Relaxed surfaces of ZnAl2S2Se2 (Imma)

Miller indices refer to the conventional cell with roughly a = 7.2 Å, b = 7.3 Å, c = 10.3 Å. A slab's termination, or an adsorbate's site, needn't be the most stable one. Unless it was free, the lattice is the bulk crystal's, which may come from another functional.

A (101) slab (8 Al, 8 S, 8 Se and 4 Zn atoms), relaxed in r2SCAN with the first 11 atoms held:
28
Lattice="7.2786 0 0 -3.6393 6.3058 0 0 0 24.9766" pbc="T T F"
Se 5.459 1.038 11.343
S -0.181 4.326 11.348
S 3.82 4.326 11.348
Se 1.82 0.975 11.387
Zn 1.82 3.328 12.056
Al -1.82 5.262 12.92
Zn 5.459 0.89 13.784
Se -1.82 3.243 14.453
Se 1.82 3.18 14.498
S -3.458 6.198 14.492
S -0.181 6.198 14.492
Al 5.459 1.174 7.084
Zn 1.82 3.008 8.302
Se 1.82 5.36 8.428
Se -1.82 5.258 8.472
S -0.171 2.011 8.564
S 3.81 2.011 8.564
Al -1.82 3.254 9.99
Al -3.576 6.256 9.957
Al -0.064 6.256 9.957
Al 1.82 1.069 15.999
Al 0 4.223 15.992
Al 3.639 4.223 15.992
Zn 5.459 1.219 17.242
S 0.166 2.23 17.286
S 3.473 2.23 17.286
Se -1.82 5.298 17.401
Se 1.82 5.179 17.496

A (121) slab (32 Al, 32 S, 32 Se and 16 Zn atoms), relaxed in r2SCAN:
112
Lattice="12.6257 0 0 4.2266 13.9343 0 0 0 26.3585" pbc="T T F"
Se 10.606 6.418 7.163
S 9.624 2.749 7.314
Se 12.347 13.332 7.411
Se 2.708 2.97 7.504
Se 4.86 9.961 7.501
S 11.415 10.037 7.612
S 4.066 6.332 7.964
S 6.219 13.414 8.01
Al 13.13 11.271 8.077
Al 10.473 4.453 8.349
Zn 6.801 9.168 8.626
Al 10.543 12.054 8.588
Zn 4.687 2.334 8.675
Al 3.337 8.388 8.736
Zn 9.247 1.195 8.828
Al 1.083 1.608 8.76
Al 2.203 5.03 8.816
Zn 11.302 7.917 8.791
Al 4.496 12.073 8.788
Se 6.405 3.839 9.118
Se 11.639 0.254 9.247
S 12.675 3.784 9.23
Se 13.775 7.284 9.246
S 14.898 10.705 9.243
Se 8.42 10.893 9.226
S 7.347 7.143 9.295
S 5.197 0.145 9.365
Al 5.393 5.957 9.896
Al 7.371 13.036 10.053
Se 9.474 4.749 10.665
Se 11.501 11.76 10.835
S 3.2 4.927 10.894
Se 4.21 8.137 10.948
S 5.321 11.907 10.917
Se 2.058 1.232 10.954
S 8.303 1.273 10.986
S 10.428 8.289 10.973
Zn 13.773 10.892 11.32
Al 7.367 3.457 11.374
Zn 11.664 3.943 11.357
Al 8.43 6.992 11.401
Al 9.459 10.422 11.547
Al 6.295 0.063 11.597
Al 12.585 0.026 11.66
Al 14.727 6.939 11.653
S 6.516 5.62 12.065
Zn 5.193 9.964 12.199
S 8.579 12.614 12.15
Zn 3.029 3.057 12.274
Se 5.347 2.234 12.384
Se 7.483 9.168 12.388
S 13.69 8.951 12.54
Se 14.794 12.73 12.506
S 11.586 1.996 12.6
Se 12.716 5.752 12.572
Al 9.483 0.987 13.19
Al 11.576 7.881 13.168
Se 8.344 3.116 13.786
S 9.473 6.872 13.759
S 11.596 13.851 13.819
Se 10.492 10.072 13.852
Se 3.087 6.634 13.974
Se 5.178 13.634 13.971
Zn 5.404 5.811 14.085
S 4.082 10.188 14.208
Zn 7.467 12.839 14.16
S 1.918 3.247 14.293
Al 6.333 1.929 14.706
Al 8.474 8.842 14.699
Al 14.764 8.805 14.761
Al 15.827 12.38 14.811
Al 12.629 1.876 14.958
Zn 9.396 4.925 15.001
Al 13.692 5.411 14.985
Zn 11.513 11.91 15.039
S 10.632 0.579 15.385
Se 4.224 0.731 15.41
Se 6.376 7.636 15.404
S 12.757 7.595 15.373
S 7.339 10.895 15.442
S 5.234 3.941 15.464
Se 13.785 11.042 15.524
Se 11.586 4.119 15.694
Al 5.29 9.766 16.306
Al 3.041 2.911 16.462
S 3.237 8.723 16.993
Se 7.285 1.584 17.113
S 1.087 1.725 17.064
S 8.385 5.084 17.129
Se 9.421 8.614 17.112
Se 4.241 11.909 17.133
S 10.388 12.098 17.116
Se 2.029 5.029 17.241
Al 6.23 3.838 17.543
Zn 11.813 7.673 17.531
Al 5.097 0.48 17.623
Zn 9.757 0.951 17.568
Al 7.351 7.26 17.598
Al 8.164 10.729 17.571
Zn 3.747 6.533 17.683
Zn 5.859 13.634 17.732
Al 14.743 10.748 17.77
Al 10.586 4.415 18.009
S 6.442 9.388 18.349
Al 12.156 11.531 18.282
S 4.368 2.536 18.394
S 13.871 12.765 18.747
Se 5.726 5.898 18.854
Se 12.939 9.471 18.948
Se 7.8 12.841 18.858
S 11.435 6.119 19.045
Se 10.454 2.45 19.195

A (110) slab (16 Al, 16 S, 16 Se and 8 Zn atoms), relaxed in r2SCAN with the first 26 atoms held:
56
Lattice="7.2806 0 0 -0.0224 14.5612 0 0 0 24.2442" pbc="T T F"
S 0.003 3.838 10.706
S -0.008 11.118 10.706
Al 1.808 5.464 10.834
Al 5.448 5.464 10.834
Se -0.001 7.216 10.776
Al 1.797 12.745 10.834
Al 5.437 12.745 10.834
Se -0.012 14.496 10.776
Se 3.617 3.713 10.893
Se 3.605 10.994 10.893
S 3.613 7.091 10.962
S 3.602 14.371 10.962
Zn 0.138 1.973 12.122
Zn 0.127 9.254 12.122
S 5.251 5.455 13.282
S 5.24 12.736 13.282
Al 3.633 0.008 13.41
Al 3.627 3.648 13.41
Se 1.873 5.454 13.352
Al 3.621 7.288 13.41
Al 3.616 10.929 13.41
Se 1.862 12.735 13.352
S 2.003 1.841 13.538
Se 5.381 1.842 13.469
S 1.992 9.121 13.538
Se 5.37 9.123 13.469
Se 5.671 1.769 7.82
Se 1.256 5.401 7.754
Se 5.517 9.215 7.803
Zn 3.495 5.515 8.002
S 1.567 9.109 8.046
S 1.748 1.657 8.062
Se 1.718 12.702 8.136
S 5.581 5.571 8.429
Al 7.178 7.624 8.408
Al 7.228 11.013 8.424
S 5.603 12.765 8.417
Al -0.002 14.436 8.376
Al 0.19 3.181 8.507
Zn 3.53 9.077 9.329
Zn 3.687 1.563 9.364
Zn 7.101 12.704 14.817
Zn 7.127 5.386 14.94
S 3.635 0.227 15.822
Al 1.674 1.678 15.796
Al 1.655 9.257 15.796
Al 5.569 1.681 15.857
S 3.623 7.533 15.862
Al 5.598 9.253 15.857
S 7.245 3.355 16.149
Se 3.627 10.745 16.11
S 7.26 10.8 16.199
Se 7.262 0.044 16.436
Zn 3.559 5.473 16.379
Se 7.259 7.476 16.391
Se 3.603 3.242 16.49

A (103) slab (32 Al, 32 S, 32 Se and 16 Zn atoms), relaxed in r2SCAN:
112
Lattice="12.6257 0 0 4.196 13.9393 0 0 0 26.3541" pbc="T T F"
S 12.619 7.568 7.236
S 13.676 11.12 7.232
Se 5.535 4.014 7.544
Se 7.679 11.016 7.548
S 10.922 0.669 7.566
S 11.876 3.862 7.567
Se 6.347 7.657 7.719
Se 4.227 0.571 7.772
Al 10.143 2.642 7.984
Al 12.832 9.439 8.323
Zn 11.774 6.075 8.608
Zn 13.844 12.813 8.62
Al 6.035 1.887 8.719
Al 12.68 1.881 8.692
Zn 3.563 4.667 8.735
Al 7.103 5.577 8.704
Al 8.273 8.915 8.736
Zn 5.692 11.55 8.741
Al 9.35 12.375 8.747
Se 8.267 3.216 9.205
Se 9.327 6.655 9.187
Se 10.488 10.138 9.177
Se 11.464 13.686 9.21
S 3.186 6.768 9.332
S 4.167 10.054 9.344
S 2.08 2.973 9.392
S 5.327 13.783 9.402
Al 5.144 7.986 9.895
Al 3.197 0.911 10.04
Se 13.677 9.193 10.709
S 6.381 5.879 10.841
S 7.341 9.004 10.837
S 5.244 2.038 10.86
Se 11.666 2.184 10.911
Se 12.649 5.664 10.89
Se 14.776 12.688 10.907
S 8.514 12.809 10.859
Al 14.714 6.959 11.418
Al 3.169 10.479 11.443
Zn 9.345 2.892 11.452
Zn 11.441 9.851 11.463
Al 1.074 3.515 11.626
Al 8.441 6.984 11.617
Al 4.217 13.888 11.641
Al 10.574 13.889 11.639
Zn 5.321 4.124 11.927
Zn 7.478 11.023 11.998
Se 4.069 8.278 12.21
Se 2.035 1.29 12.289
Se 3.045 4.802 12.398
Se 5.176 11.733 12.414
S 8.32 1.106 12.526
S 9.461 4.949 12.515
S 10.388 8.085 12.579
S 11.56 11.903 12.591
Al 11.575 6.072 13.166
Al 13.665 12.934 13.188
S 11.583 0.118 13.839
S 12.724 3.961 13.828
S 13.68 7.103 13.764
S 14.852 10.922 13.776
Se 7.439 7.273 13.94
Se 5.373 0.265 13.956
Se 6.384 3.777 14.065
Se 8.546 10.728 14.144
Zn 3.098 0.943 14.427
Zn 5.137 7.983 14.356
Al 7.345 1.552 14.728
Al 2.041 5.117 14.715
Al 8.398 5.118 14.713
Al 4.173 12.023 14.737
Zn 11.699 2.175 14.902
Al 9.445 8.527 14.911
Zn 13.799 9.155 14.891
Al 10.526 12.047 14.936
Se 9.379 2.883 15.443
Se 10.464 6.318 15.447
S 3.175 3.03 15.494
S 4.1 6.197 15.496
S 5.273 10.003 15.517
S 6.234 13.128 15.513
Se 12.592 13.342 15.464
Se 11.564 9.813 15.645
Al 5.221 4.156 16.315
Al 7.471 11.02 16.459
S 6.338 2.094 16.962
S 7.287 5.223 16.952
S 8.448 8.952 17.011
S 9.428 12.238 17.022
Se 12.777 1.851 17.149
Se 13.777 5.32 17.144
Se 14.752 8.869 17.177
Se 15.913 12.352 17.167
Zn 4.856 0.4 17.619
Al 2.384 3.18 17.635
Al 3.265 6.631 17.607
Zn 6.922 7.456 17.613
Al 4.341 10.091 17.618
Al 5.512 13.43 17.65
Al 8.364 3.186 17.662
Zn 11.396 6.193 17.734
Zn 13.466 12.932 17.746
Al 12.408 9.568 18.031
Al 10.902 2.425 18.37
Se 4.192 4.496 18.582
Se 6.267 11.35 18.635
Se 2.883 1.053 18.81
S 9.168 1.205 18.787
S 10.122 4.398 18.788
Se 4.935 7.991 18.806
S 11.564 7.886 19.122
S 12.621 11.438 19.118

A (001) slab (32 Al, 32 S, 32 Se and 16 Zn atoms), relaxed in r2SCAN with the first 52 atoms held:
112
Lattice="14.5571 0 0 0 14.5877 0 0 0 24.2284" pbc="T T F"
Al 0 0 10.62
Al 3.639 0 10.62
Al 7.279 0 10.62
Al 10.918 0 10.62
Se 1.82 1.741 10.582
Se 9.098 1.741 10.582
Se 1.82 5.553 10.582
Se 9.098 5.553 10.582
Al 0 7.294 10.62
Al 3.639 7.294 10.62
Al 7.279 7.294 10.62
Al 10.918 7.294 10.62
Se 1.82 9.034 10.582
Se 9.098 9.034 10.582
Se 1.82 12.847 10.582
Se 9.098 12.847 10.582
Se 5.459 1.741 10.659
Se 12.737 1.741 10.659
Se 5.459 5.553 10.659
Se 12.737 5.553 10.659
Se 5.459 9.034 10.659
Se 12.737 9.034 10.659
Se 5.459 12.847 10.659
Se 12.737 12.847 10.659
Zn 1.82 3.647 12.114
Zn 9.098 3.647 12.114
Zn 1.82 10.941 12.114
Zn 9.098 10.941 12.114
S 3.82 0 13.047
S 7.097 0 13.047
S 11.099 0 13.047
S 14.376 0 13.047
S 3.82 7.294 13.047
S 7.097 7.294 13.047
S 11.099 7.294 13.047
S 14.376 7.294 13.047
Al 5.459 1.823 13.192
Al 12.737 1.823 13.192
Al 5.459 5.47 13.192
Al 12.737 5.47 13.192
Al 5.459 9.117 13.192
Al 12.737 9.117 13.192
Al 5.459 12.764 13.192
Al 12.737 12.764 13.192
S 3.82 3.647 13.338
S 7.097 3.647 13.338
S 11.099 3.647 13.338
S 14.376 3.647 13.338
S 3.82 10.941 13.338
S 7.097 10.941 13.338
S 11.099 10.941 13.338
S 14.376 10.941 13.338
S 0.15 3.649 7.713
S 10.767 3.648 7.714
S 0.151 10.942 7.714
S 10.768 10.943 7.713
Zn 5.461 0 7.8
S 3.352 3.648 7.753
S 7.565 3.648 7.753
Zn 5.457 7.293 7.8
S 3.353 10.942 7.753
S 7.566 10.942 7.753
S 3.346 0 8.037
S 7.576 0 8.029
S 3.342 7.294 8.029
S 7.572 7.294 8.037
S 0.302 0.002 8.119
S 10.62 0 8.12
S 0.298 7.294 8.12
S 10.616 7.296 8.119
Al 1.689 1.978 8.2
Al 9.229 1.975 8.202
Al 1.688 5.321 8.199
Al 9.228 5.32 8.199
Al 1.689 9.269 8.202
Al 9.229 9.272 8.2
Al 1.69 12.614 8.199
Al 9.229 12.615 8.199
Zn 5.459 3.651 8.928
Zn 5.459 10.945 8.928
Zn 12.737 3.653 9.012
Zn 12.738 10.947 9.012
Zn 9.212 7.085 14.406
Zn 1.706 14.379 14.406
Zn 1.782 7.267 14.495
Zn 9.136 14.561 14.495
Al 3.369 3.373 15.565
Al 11.002 3.612 15.617
Al 7.517 3.661 15.584
Al 14.293 3.974 15.591
Al 7.549 10.667 15.565
Al 14.473 10.905 15.617
Al 3.401 10.955 15.584
Al 11.182 11.268 15.591
Se 12.64 5.627 15.735
Se 12.835 12.921 15.735
Se 5.637 5.437 15.812
Se 5.281 12.731 15.812
Se 12.887 2.024 15.908
Se 5.494 2.136 15.891
Se 12.588 9.318 15.908
Se 5.424 9.429 15.891
Se 9.165 1.876 16.025
Se 1.753 9.17 16.025
Se 1.816 5.125 16.126
Se 9.234 5.248 16.12
Se 9.102 12.419 16.126
Se 1.684 12.542 16.12
Zn 4.123 0.142 16.158
Se 2.102 1.42 16.224
Zn 6.794 7.436 16.158
Se 8.816 8.714 16.224
